Relaxed structures from a DFT study of interstitial H in amorphous InGaZnO4 of low density (5.53 g/cm³)

They can include metastable forms and reference structures, such as a clean host or a free molecule. Learned potentials proposed many of the starting structures, and made any amorphous part.

A periodic cell (Ga24HIn24O96Zn24, charge +1), relaxed in r2SCAN:
169
Lattice="12.9385 0 0 0 12.9385 0 0 0 12.9385" pbc="T T T"
O 4.806 5.038 0.032
O 10.423 4.192 0.078
O 9.187 11.609 0.085
O 1.052 8.082 0.283
Ga 7.394 11.169 0.4
O 3.984 9.894 0.494
Ga 3.081 0.514 0.559
O 9.68 7.244 0.555
O 1.228 0.022 0.726
O 5.58 2.118 0.796
O 7.451 5.03 0.806
O 2.187 5.22 0.821
Ga 9.382 0.406 1.013
Zn 0.681 1.839 0.966
O 2.732 2.323 1.204
O 11.26 0.095 1.394
O 12.797 3.449 1.386
O 5.579 7.536 1.429
In 12.76 11.454 1.404
Zn 6.177 3.764 1.597
Zn 10.765 8.266 1.617
In 4.024 6.137 1.667
O 1.652 10.243 1.663
O 4.228 12.617 1.659
O 7.696 12.836 1.802
In 10.82 3.529 2.023
O 6.887 10.307 1.965
Ga 0.848 4.84 2.093
In 8.54 6.258 2.106
O 11.887 9.582 2.184
In 1.018 8.245 2.381
In 3.609 10.769 2.406
In 5.846 0.816 2.502
O 9.688 1.84 2.532
O 12.861 6.385 2.512
Ga 6.287 8.752 2.694
O 4.594 4.397 2.799
Ga 3.226 3.08 2.886
O 2.849 7.303 2.894
O 9.201 4.508 2.99
Zn 11.02 0.283 3.322
O 6.843 2.686 3.253
O 10.243 7.215 3.282
O 7.438 7.487 3.418
Zn 7.738 11.582 3.365
O 1.726 3.959 3.497
O 4.253 1.801 3.703
Ga 8.612 2.897 3.703
O 4.827 9.407 3.718
O 12.569 11.732 3.683
O 11.783 4.236 3.794
Ga 11.572 6.068 3.877
Ga 12.087 9.987 4.036
O 0.582 8.872 4.309
O 3.4 11.696 4.28
O 6.189 12.543 4.252
Zn 3.862 7.735 4.412
Zn 9.14 8.409 4.437
O 9.612 12.433 4.418
O 8.085 10.068 4.54
O 1.542 1.19 4.579
Ga 3.263 0.537 4.661
In 0.242 2.913 4.693
In 5.597 3.599 4.722
O 11.779 1.329 4.869
Zn 5.014 10.863 5.101
Zn 7.002 6.695 5.295
O 10.754 9.707 5.256
O 9.033 2.558 5.448
O 7.15 4.793 5.395
In 0.222 12.704 5.518
O 12.044 6.518 5.588
O 5.149 7.036 5.647
Ga 9.25 11.024 5.58
O 3.782 3.8 5.675
Zn 0.678 7.668 5.797
O 8.628 7.397 6.014
In 10.07 0.871 6.114
O 2.519 7.001 6.142
In 6.332 0.341 6.208
Zn 2.604 5.11 6.26
O 3.96 0.792 6.379
O 6.189 2.4 6.489
O 0.01 3.921 6.523
O 1.575 11.523 6.621
O 8.332 12.664 6.692
O 5.632 11.383 6.85
O 11.47 11.981 6.786
In 8.135 3.766 6.911
Ga 11.773 5.334 6.952
Ga 4.146 7.437 7.116
O 4.04 9.274 7.184
O 0.27 8.839 7.291
O 9.174 10.199 7.344
O 0.638 0.971 7.432
In 4.214 2.751 7.438
In 11.429 9.914 7.386
Ga 8.819 8.327 7.507
O 10.164 4.737 7.609
In 2.07 9.88 7.701
In 2.542 0.059 7.761
Zn 12.522 2.575 7.821
O 10.895 1.492 7.992
O 2.579 4.312 8.049
O 10.514 8.135 8.277
Zn 8.254 11.625 8.288
O 12.776 5.987 8.387
Ga 4.968 10.52 8.394
O 8.129 2.403 8.59
O 7.446 8.073 8.671
In 12.242 12.757 8.7
O 7.745 4.992 8.81
O 4.525 6.679 8.793
O 3.338 11.372 8.901
O 3.324 1.552 8.979
O 5.245 3.752 9.017
Ga 1.117 4.863 9.028
Zn 0.337 7.738 8.98
Zn 6.502 6.429 9.236
O 2.124 8.426 9.175
O 12.245 10.72 9.241
O 6.599 11.174 9.336
Ga 9.562 4.989 9.351
O 0.23 3.325 9.591
In 9.661 1.539 9.717
Ga 6.879 3.245 9.651
Zn 3.759 4.768 9.708
O 4.976 9.262 9.92
Ga 3.659 7.935 9.997
O 8.71 12.554 9.981
Ga 10.551 8.014 10.098
O 1.027 12.936 10.06
O 2.139 5.778 10.281
In 7.137 9.25 10.289
In 1.716 1.969 10.398
O 10.114 3.51 10.411
O 11.183 0.327 10.549
O 6.327 1.435 10.459
O 9.94 6.348 10.538
Ga 6.926 12.594 10.519
Zn 4.467 1.719 10.649
O 12.297 8.329 10.63
Zn 2.627 11.845 10.692
O 9.427 9.383 10.797
Ga 12.836 10.099 10.897
O 3.258 3.256 11.061
O 6.313 6.953 11.21
O 7.185 3.957 11.336
O 1.681 10.32 11.388
Zn 10.154 11.803 11.415
In 11.957 3.61 11.522
O 3.285 0.474 11.671
H 9.268 9.226 11.745
Zn 12.776 0.075 11.754
O 3.375 7.773 11.827
O 12.52 5.555 11.876
O 0.244 2.01 11.973
In 1.45 6.417 12.105
Ga 6.451 5.429 12.222
O 12.082 11.183 12.211
O 6.455 12.357 12.242
Zn 8.802 3.504 12.304
O 7.029 9.598 12.274
Zn 10.732 6.098 12.399
O 8.806 1.563 12.548
In 5.281 8.506 12.549
Zn 6.856 1.352 12.595
Ga 2.311 9.405 12.85
Zn 3.421 3.693 12.885

A periodic cell (Ga24HIn24O96Zn24, charge +1), relaxed in HSE06:
169
Lattice="12.9385 0 0 0 12.9385 0 0 0 12.9385" pbc="T T T"
O 4.797 5.029 0.046
O 10.427 4.175 0.072
O 9.176 11.604 0.078
O 1.086 8.062 0.287
Ga 7.392 11.15 0.386
O 3.987 9.872 0.505
Ga 3.076 0.506 0.556
O 9.694 7.223 0.579
O 1.223 0.024 0.732
O 5.604 2.105 0.826
O 7.428 5.044 0.834
O 2.182 5.214 0.828
Zn 0.698 1.854 0.947
Ga 9.374 0.387 1.027
O 2.74 2.316 1.201
O 11.24 0.059 1.411
O 12.79 3.444 1.396
O 5.559 7.525 1.437
In 12.762 11.45 1.401
Zn 6.184 3.754 1.623
Zn 10.771 8.259 1.641
In 4.026 6.113 1.682
O 1.653 10.233 1.655
O 4.226 12.611 1.651
O 7.689 12.826 1.81
O 6.915 10.276 1.948
In 10.816 3.526 2.017
Ga 0.843 4.829 2.102
In 8.548 6.25 2.11
O 11.894 9.59 2.181
In 1.045 8.233 2.376
In 3.598 10.772 2.393
In 5.839 0.808 2.512
O 9.7 1.844 2.541
O 12.879 6.384 2.52
Ga 6.284 8.739 2.684
O 4.593 4.385 2.812
Ga 3.23 3.071 2.883
O 2.86 7.286 2.894
O 9.202 4.499 2.981
Zn 11.032 0.273 3.333
O 6.848 2.676 3.284
O 10.251 7.203 3.294
O 7.439 7.478 3.406
Zn 7.722 11.56 3.356
O 1.722 3.932 3.492
O 4.241 1.79 3.703
Ga 8.622 2.892 3.707
O 4.828 9.419 3.696
O 12.586 11.729 3.692
O 11.793 4.238 3.774
Ga 11.589 6.066 3.877
Ga 12.114 9.984 4.027
O 6.186 12.54 4.247
O 0.594 8.856 4.291
O 3.393 11.705 4.258
Zn 3.865 7.756 4.41
Zn 9.141 8.392 4.444
O 9.629 12.444 4.444
O 8.127 10.072 4.525
O 1.529 1.192 4.606
Ga 3.246 0.538 4.665
In 0.23 2.911 4.692
In 5.607 3.58 4.741
O 11.781 1.328 4.879
Zn 4.993 10.876 5.089
Zn 6.997 6.689 5.296
O 10.789 9.711 5.257
O 7.131 4.787 5.434
O 9.04 2.576 5.456
In 0.214 12.704 5.527
O 12.058 6.5 5.589
Ga 9.296 11.012 5.562
O 3.815 3.804 5.7
O 5.154 7.073 5.651
Zn 0.681 7.668 5.796
O 8.608 7.419 6.029
In 10.062 0.881 6.108
O 2.53 7.003 6.144
In 6.342 0.334 6.194
Zn 2.635 5.116 6.276
O 3.943 0.793 6.379
O 6.183 2.374 6.493
O 12.92 3.905 6.516
O 1.573 11.53 6.618
O 8.325 12.703 6.696
O 5.623 11.396 6.838
O 11.478 11.976 6.795
In 8.141 3.77 6.92
Ga 11.774 5.328 6.957
Ga 4.146 7.463 7.113
O 4.019 9.296 7.167
O 0.275 8.85 7.283
O 9.181 10.219 7.326
In 4.226 2.738 7.442
In 11.44 9.921 7.387
O 0.631 0.955 7.452
Ga 8.817 8.354 7.511
O 10.16 4.751 7.617
In 2.535 0.065 7.749
In 2.063 9.892 7.695
Zn 12.529 2.565 7.823
O 10.895 1.483 7.978
O 2.571 4.317 8.055
O 10.509 8.169 8.278
Zn 8.253 11.643 8.269
O 12.788 5.99 8.377
Ga 4.953 10.542 8.373
O 8.132 2.433 8.602
O 7.47 8.093 8.698
In 12.241 12.751 8.701
O 7.74 5 8.82
O 4.525 6.701 8.784
O 3.326 11.387 8.888
O 3.306 1.555 8.968
O 5.237 3.731 9.028
Ga 1.116 4.869 9.036
Zn 0.336 7.749 8.977
O 2.127 8.44 9.161
O 12.261 10.726 9.236
Zn 6.511 6.456 9.256
O 6.596 11.201 9.322
Ga 9.553 4.987 9.356
O 0.233 3.33 9.59
In 9.67 1.543 9.682
Ga 6.875 3.257 9.664
Zn 3.75 4.765 9.7
O 4.98 9.28 9.87
Ga 3.663 7.958 9.981
O 8.706 12.579 9.964
O 1.017 0.011 10.07
Ga 10.539 8.026 10.094
O 2.131 5.778 10.294
In 7.11 9.296 10.275
In 1.706 1.972 10.391
O 10.122 3.501 10.403
O 11.174 0.329 10.53
O 6.32 1.443 10.47
O 9.955 6.351 10.526
Ga 6.931 12.615 10.507
Zn 4.451 1.714 10.632
O 12.283 8.346 10.62
Zn 2.614 11.85 10.684
O 9.411 9.383 10.794
Ga 12.834 10.107 10.896
O 3.236 3.247 11.058
O 6.29 6.934 11.229
O 7.197 3.967 11.345
O 1.675 10.321 11.394
Zn 10.146 11.819 11.415
In 11.956 3.615 11.514
Zn 12.764 0.085 11.746
O 3.287 0.467 11.674
H 9.244 9.226 11.736
O 3.387 7.798 11.803
O 12.524 5.545 11.884
O 0.234 2.023 11.963
In 1.447 6.399 12.114
Ga 6.445 5.418 12.243
O 12.085 11.192 12.207
O 6.469 12.339 12.224
Zn 8.815 3.47 12.29
O 7.004 9.587 12.256
Zn 10.718 6.083 12.389
Zn 6.854 1.32 12.613
O 8.799 1.549 12.579
In 5.28 8.481 12.561
Ga 2.323 9.395 12.837
Zn 3.407 3.696 12.877

A periodic cell (Ga24HIn24O96Zn24, charge -1), relaxed in r2SCAN:
169
Lattice="12.9385 0 0 0 12.9385 0 0 0 12.9385" pbc="T T T"
O 10.59 3.998 0.032
O 8.988 11.843 0.006
O 1.087 8 0.285
O 3.984 9.975 0.393
Ga 7.235 11.315 0.423
Ga 3.078 0.474 0.62
O 9.962 6.887 0.641
O 5.524 2.298 0.775
O 7.429 5.117 0.798
O 2.197 5.186 0.888
H 9.611 9.569 0.941
Ga 9.267 0.519 0.982
O 1.326 12.932 1.036
Zn 0.747 1.819 1.057
O 11.256 0.136 1.181
O 2.785 2.315 1.259
O 5.54 7.609 1.355
In 12.914 11.379 1.44
Zn 10.61 8.424 1.548
In 4.033 6.149 1.59
O 4.339 12.62 1.623
Zn 6.312 3.836 1.69
O 1.75 10.163 1.675
O 7.61 12.93 1.837
O 12.898 3.274 1.921
In 10.838 3.577 2.043
O 6.705 10.431 1.989
In 8.598 6.288 2.098
Ga 0.938 4.859 2.188
O 12.055 9.495 2.211
In 1.018 8.221 2.393
In 3.7 10.76 2.367
In 5.809 0.881 2.544
O 9.729 1.815 2.52
O 12.892 6.351 2.589
Ga 6.258 8.779 2.644
O 4.639 4.432 2.772
Ga 3.246 3.13 2.916
O 9.111 4.45 2.881
O 2.862 7.275 2.87
Zn 11.046 0.274 3.218
O 6.84 2.694 3.269
O 10.24 7.299 3.304
O 7.428 7.526 3.362
Zn 7.684 11.628 3.373
O 1.833 4.078 3.644
O 12.551 11.755 3.637
O 4.257 1.843 3.746
Ga 8.625 2.861 3.685
O 4.814 9.392 3.731
O 11.581 4.312 3.94
Ga 11.559 6.15 3.911
Ga 12.142 9.978 4.042
O 3.427 11.723 4.235
O 9.639 12.456 4.348
O 6.17 12.581 4.285
Zn 3.858 7.685 4.391
Zn 9.14 8.464 4.426
O 0.675 8.919 4.351
O 1.544 1.217 4.495
In 0.194 2.946 4.531
O 8.106 10.114 4.507
Ga 3.251 0.551 4.687
O 11.785 1.346 4.767
In 5.583 3.645 4.758
Zn 4.979 10.864 5.134
O 7.171 4.84 5.348
Zn 6.994 6.752 5.267
O 10.796 9.762 5.255
O 9.035 2.58 5.428
Ga 9.278 11.067 5.547
In 0.247 12.746 5.497
O 12.072 6.612 5.615
O 5.143 7.03 5.629
O 3.793 3.882 5.726
Zn 0.73 7.729 5.845
O 8.606 7.458 6.001
In 10.101 0.893 6.052
In 6.312 0.351 6.242
O 2.495 6.912 6.164
Zn 2.318 4.961 6.262
O 3.929 0.789 6.405
O 0.174 4.019 6.419
O 6.17 2.418 6.47
O 1.61 11.551 6.61
O 8.351 12.683 6.626
O 11.491 12.053 6.785
In 8.171 3.851 6.867
Ga 11.855 5.377 6.937
O 5.655 11.364 6.875
Ga 4.105 7.372 7.098
O 4.075 9.231 7.207
O 0.645 1.024 7.307
O 0.288 8.903 7.338
O 9.202 10.245 7.309
In 11.444 9.991 7.423
In 4.201 2.784 7.451
Ga 8.848 8.376 7.503
O 10.227 4.787 7.562
Zn 12.637 2.64 7.723
In 2.128 9.911 7.703
In 2.504 0.078 7.853
O 10.932 1.624 7.867
O 2.567 4.284 8.101
O 10.546 8.165 8.254
Zn 8.29 11.665 8.267
O 12.842 5.974 8.41
O 8.093 2.511 8.504
Ga 5.045 10.481 8.453
O 7.48 8.171 8.679
In 12.264 12.891 8.729
O 7.777 5.109 8.754
O 4.548 6.693 8.787
O 3.41 11.342 8.919
O 3.373 1.582 8.994
O 5.264 3.829 8.996
Zn 0.346 7.76 9.006
Ga 1.145 4.84 9.13
Zn 6.518 6.541 9.22
O 2.141 8.454 9.19
Ga 9.588 5.095 9.293
O 12.194 10.857 9.273
O 6.67 11.188 9.38
In 9.653 1.634 9.562
O 0.299 3.235 9.581
Ga 6.887 3.329 9.627
Zn 3.768 4.695 9.791
O 8.707 12.75 9.818
O 1.216 12.911 9.765
Ga 3.688 7.941 9.976
O 5.047 9.242 9.981
Ga 10.524 8.112 10.108
O 2.218 5.782 10.306
O 6.346 1.522 10.436
O 10.045 3.593 10.35
In 7.374 9.315 10.375
O 11.376 0.896 10.476
O 10.039 6.384 10.51
Ga 7.025 12.668 10.519
Zn 4.469 1.639 10.61
In 1.709 1.835 10.575
O 12.298 8.398 10.611
Zn 2.612 11.794 10.688
O 9.475 9.436 10.794
Ga 12.777 10.186 10.897
O 3.276 3.177 11.139
O 6.403 7.042 11.207
O 7.211 4.051 11.307
In 11.932 3.377 11.35
O 1.599 10.365 11.459
O 3.231 0.443 11.714
O 12.652 5.326 11.743
O 3.376 7.798 11.814
O 0.237 1.9 12.133
Zn 11.81 0.187 12.174
Zn 8.856 3.613 12.245
Ga 6.46 5.511 12.203
In 1.505 6.301 12.15
O 6.358 12.497 12.199
Zn 10.932 5.963 12.303
O 6.995 9.739 12.318
O 11.96 11.073 12.339
In 5.287 8.594 12.445
Zn 10.032 10.35 12.436
Zn 6.763 1.491 12.529
O 8.681 1.728 12.624
O 4.763 5.136 12.824
Ga 2.325 9.34 12.816
Zn 3.886 3.412 12.932

A periodic cell (Ga24HIn24O96Zn24, charge -1), relaxed in HSE06:
169
Lattice="12.9385 0 0 0 12.9385 0 0 0 12.9385" pbc="T T T"
Zn 3.865 3.407 -0.001
O 10.551 4.032 0.025
O 8.977 11.834 0.008
O 1.136 7.987 0.284
O 3.998 9.935 0.421
Ga 7.233 11.298 0.409
Ga 3.066 0.465 0.623
O 9.932 6.909 0.657
O 5.514 2.274 0.79
O 7.419 5.109 0.832
O 2.207 5.201 0.898
O 1.308 0 1.032
Ga 9.257 0.506 0.983
Zn 0.745 1.83 1.018
H 9.627 9.585 0.956
O 11.236 0.124 1.177
O 2.779 2.299 1.259
O 5.533 7.586 1.379
In 12.92 11.375 1.439
In 4.03 6.129 1.628
Zn 10.615 8.424 1.573
O 4.325 12.607 1.621
O 12.863 3.36 1.682
Zn 6.279 3.825 1.696
O 1.755 10.167 1.667
O 7.601 12.926 1.838
In 10.842 3.565 2.022
O 6.746 10.401 1.975
In 8.609 6.271 2.109
Ga 0.913 4.845 2.166
O 12.077 9.497 2.207
In 1.041 8.218 2.385
In 3.69 10.757 2.369
In 5.8 0.865 2.542
O 9.732 1.823 2.513
O 12.922 6.367 2.592
Ga 6.269 8.767 2.643
O 4.622 4.41 2.798
Ga 3.236 3.106 2.921
O 9.152 4.455 2.91
O 2.878 7.28 2.882
Zn 11.057 0.272 3.214
O 6.849 2.685 3.274
O 10.257 7.276 3.316
O 7.441 7.513 3.358
Zn 7.685 11.609 3.364
O 1.78 4.005 3.601
O 12.564 11.751 3.636
O 4.246 1.817 3.743
Ga 8.636 2.863 3.68
O 4.828 9.41 3.716
O 11.673 4.291 3.866
Ga 11.589 6.131 3.897
Ga 12.168 9.976 4.034
O 3.424 11.724 4.228
O 0.692 8.911 4.337
O 6.173 12.576 4.274
Zn 3.859 7.737 4.402
Zn 9.157 8.446 4.438
O 9.66 12.459 4.354
O 1.531 1.212 4.543
O 8.149 10.113 4.498
In 0.204 2.944 4.638
Ga 3.236 0.543 4.702
O 11.786 1.342 4.769
In 5.615 3.602 4.765
Zn 4.973 10.882 5.132
Zn 7.006 6.735 5.261
O 10.827 9.758 5.252
O 9.034 2.59 5.427
O 7.157 4.823 5.395
Ga 9.318 11.061 5.536
In 0.227 12.74 5.509
O 12.085 6.572 5.607
O 5.164 7.072 5.631
O 3.831 3.852 5.718
Zn 0.714 7.726 5.836
In 10.094 0.898 6.035
O 8.598 7.471 6.017
In 6.345 0.339 6.219
O 2.543 7.003 6.156
Zn 2.567 5.099 6.301
O 3.895 0.785 6.419
O 6.159 2.375 6.471
O 0.031 3.958 6.482
O 1.597 11.557 6.613
O 8.362 12.69 6.611
O 11.489 12.03 6.785
In 8.206 3.862 6.883
O 5.666 11.393 6.867
Ga 11.825 5.374 6.956
Ga 4.166 7.464 7.101
O 4.076 9.302 7.177
O 0.605 1.005 7.329
O 0.299 8.905 7.328
O 9.214 10.254 7.3
In 4.209 2.746 7.444
In 11.457 9.981 7.418
Ga 8.85 8.394 7.508
O 10.184 4.823 7.581
In 2.124 9.926 7.696
Zn 12.577 2.606 7.789
In 2.469 0.089 7.854
O 10.888 1.59 7.86
O 2.563 4.3 8.072
O 10.546 8.183 8.254
Zn 8.304 11.684 8.254
O 12.84 5.987 8.402
Ga 5.04 10.529 8.44
O 8.099 2.543 8.522
O 7.51 8.18 8.709
In 12.248 12.854 8.727
O 7.756 5.11 8.789
O 4.563 6.736 8.767
O 3.399 11.365 8.908
O 3.335 1.596 8.987
O 5.24 3.805 8.993
Zn 0.357 7.772 9.006
Ga 1.135 4.841 9.097
O 2.162 8.464 9.164
Ga 9.564 5.091 9.323
Zn 6.525 6.567 9.251
O 12.224 10.831 9.263
O 6.67 11.217 9.366
In 9.659 1.636 9.56
O 0.295 3.255 9.607
Ga 6.871 3.344 9.63
Zn 3.738 4.66 9.792
O 8.684 12.78 9.803
O 1.206 12.915 9.765
O 5.067 9.269 9.929
Ga 3.713 7.979 9.958
Ga 10.514 8.124 10.102
O 10.077 3.584 10.349
O 2.198 5.758 10.305
O 11.345 0.807 10.439
O 6.32 1.528 10.444
In 7.361 9.364 10.361
O 10.033 6.397 10.508
Ga 7.015 12.689 10.508
Zn 4.439 1.629 10.597
In 1.683 1.832 10.569
O 12.288 8.402 10.606
Zn 2.596 11.799 10.68
O 9.462 9.443 10.788
Ga 12.785 10.178 10.9
O 3.248 3.161 11.148
O 6.374 7.018 11.238
O 7.201 4.05 11.316
In 11.949 3.443 11.398
O 1.608 10.354 11.457
O 3.214 0.439 11.72
O 12.642 5.37 11.781
O 3.401 7.815 11.782
O 0.191 1.887 12.091
Zn 11.799 0.175 12.159
Zn 8.849 3.583 12.231
Ga 6.459 5.495 12.235
In 1.52 6.287 12.153
O 6.364 12.483 12.187
Zn 10.896 5.99 12.309
O 6.968 9.729 12.299
O 11.974 11.063 12.341
Zn 10.035 10.353 12.43
Zn 6.752 1.471 12.538
In 5.298 8.554 12.475
O 8.669 1.714 12.634
Ga 2.347 9.334 12.806
O 4.774 5.112 12.877

A periodic cell (Ga24HIn24O96Zn24, charge -1), relaxed in r2SCAN:
169
Lattice="12.9385 0 0 0 12.9385 0 0 0 12.9385" pbc="T T T"
O 10.424 4.191 0.11
O 4.816 5.008 0.102
O 9.221 11.606 0.06
O 1.031 8.099 0.245
Ga 7.424 11.162 0.393
O 4.024 9.879 0.502
Ga 3.112 0.552 0.618
O 9.628 7.138 0.694
O 5.622 2.1 0.844
O 2.175 5.237 0.829
Zn 10.645 8.737 0.794
O 1.308 0.019 0.886
O 7.471 4.998 0.882
Ga 9.426 0.374 0.961
Zn 0.622 1.768 1.001
O 2.751 2.354 1.227
O 11.31 0.109 1.363
O 12.806 3.42 1.378
O 5.577 7.544 1.412
In 12.799 11.431 1.38
Zn 6.181 3.754 1.651
In 4.03 6.15 1.691
O 1.669 10.196 1.664
O 4.278 12.599 1.657
O 7.734 12.816 1.795
In 10.825 3.514 2.045
O 6.914 10.288 1.963
Ga 0.856 4.799 2.112
O 11.768 9.598 2.055
In 8.603 6.25 2.236
In 0.951 8.201 2.33
In 3.617 10.755 2.395
In 5.877 0.789 2.526
O 9.72 1.792 2.549
O 12.884 6.33 2.533
Ga 6.3 8.733 2.695
Ga 3.25 3.08 2.914
O 4.61 4.405 2.852
O 2.833 7.32 2.895
O 9.191 4.425 3.03
Zn 11.013 0.235 3.311
O 6.856 2.644 3.312
O 10.194 7.127 3.44
Zn 7.753 11.552 3.358
O 1.733 3.927 3.523
O 7.369 7.444 3.482
O 4.256 1.78 3.716
Ga 8.638 2.817 3.732
O 4.828 9.403 3.712
O 12.523 11.678 3.665
O 11.804 4.205 3.799
Ga 11.573 6.058 3.883
Ga 11.955 9.922 3.914
O 0.466 8.834 4.223
O 3.405 11.694 4.262
O 6.213 12.522 4.269
Zn 3.857 7.735 4.417
O 9.597 12.404 4.425
Zn 9.15 8.361 4.497
O 8.064 10.029 4.536
O 1.527 1.152 4.584
Ga 3.256 0.525 4.675
In 0.231 2.87 4.714
In 5.63 3.576 4.771
O 11.772 1.273 4.877
Zn 5 10.845 5.099
O 10.729 9.698 5.248
Zn 6.98 6.724 5.376
O 9.041 2.537 5.494
O 7.124 4.81 5.497
In 0.216 12.632 5.499
O 12.112 6.457 5.594
Ga 9.219 10.986 5.583
O 3.803 3.788 5.696
O 5.129 7.096 5.699
Zn 0.693 7.674 5.729
In 10.07 0.831 6.139
O 2.516 6.995 6.117
O 8.605 7.402 6.109
In 6.338 0.305 6.239
Zn 2.64 5.118 6.256
O 3.945 0.794 6.392
O 6.186 2.362 6.525
O 12.907 3.859 6.543
O 1.621 11.522 6.594
O 8.331 12.635 6.719
O 5.583 11.363 6.847
O 11.466 11.949 6.808
In 8.192 3.801 6.958
Ga 11.774 5.306 6.958
Ga 4.091 7.485 7.151
O 0.268 8.8 7.222
O 3.94 9.305 7.266
O 9.18 10.187 7.326
O 0.627 0.95 7.428
In 11.428 9.871 7.387
In 4.225 2.745 7.468
O 10.144 4.79 7.644
Ga 8.86 8.313 7.611
In 2.532 0.071 7.773
In 1.94 9.943 7.848
Zn 12.519 2.544 7.868
O 10.883 1.485 8.017
O 2.584 4.321 8.044
Zn 8.329 11.594 8.348
O 12.775 5.929 8.392
O 10.56 8.141 8.363
Ga 4.935 10.519 8.425
O 8.129 2.453 8.623
O 7.418 8.119 8.71
In 12.256 12.726 8.691
O 4.504 6.705 8.821
O 7.747 5.048 8.882
Zn 0.245 7.712 8.919
O 3.321 11.41 8.95
O 3.306 1.567 9.003
Ga 1.122 4.833 9.042
O 5.238 3.762 9.055
O 12.652 10.692 9.104
O 2.083 8.373 9.188
Zn 6.501 6.505 9.31
O 6.547 11.24 9.312
Ga 9.579 5.117 9.407
O 0.236 3.304 9.63
Ga 6.897 3.319 9.683
Zn 3.767 4.822 9.7
In 9.662 1.57 9.76
Ga 3.646 7.989 10.011
O 4.996 9.278 9.972
O 8.607 12.673 9.955
O 1.011 0.028 10.099
O 2.123 5.744 10.303
Ga 10.485 8.299 10.285
In 7.293 9.401 10.292
O 9.402 9.857 10.268
O 10.134 3.572 10.406
O 11.088 0.141 10.47
O 6.296 1.499 10.501
In 1.701 1.961 10.476
O 12.358 8.385 10.54
Ga 6.848 12.654 10.495
O 9.91 6.512 10.569
Zn 4.451 1.801 10.666
Zn 2.635 11.909 10.744
Ga 0.024 10.099 10.87
O 3.217 3.293 11.081
Zn 9.988 11.507 11.235
O 6.288 6.916 11.271
O 7.182 3.97 11.393
O 1.798 10.316 11.388
In 11.939 3.634 11.567
Zn 12.607 0.07 11.713
O 3.276 0.538 11.718
O 3.369 7.766 11.842
O 12.478 5.58 11.894
O 0.142 1.952 12.002
In 1.413 6.424 12.093
H 10.633 8.842 12.119
O 12.195 11.166 12.19
O 6.476 12.367 12.241
Ga 6.466 5.432 12.312
O 7.047 9.612 12.278
Zn 8.762 3.547 12.417
Zn 10.667 6.144 12.415
In 5.319 8.506 12.504
Zn 6.881 1.352 12.611
O 8.833 1.59 12.554
Zn 3.375 3.736 12.902
Ga 2.36 9.374 12.854
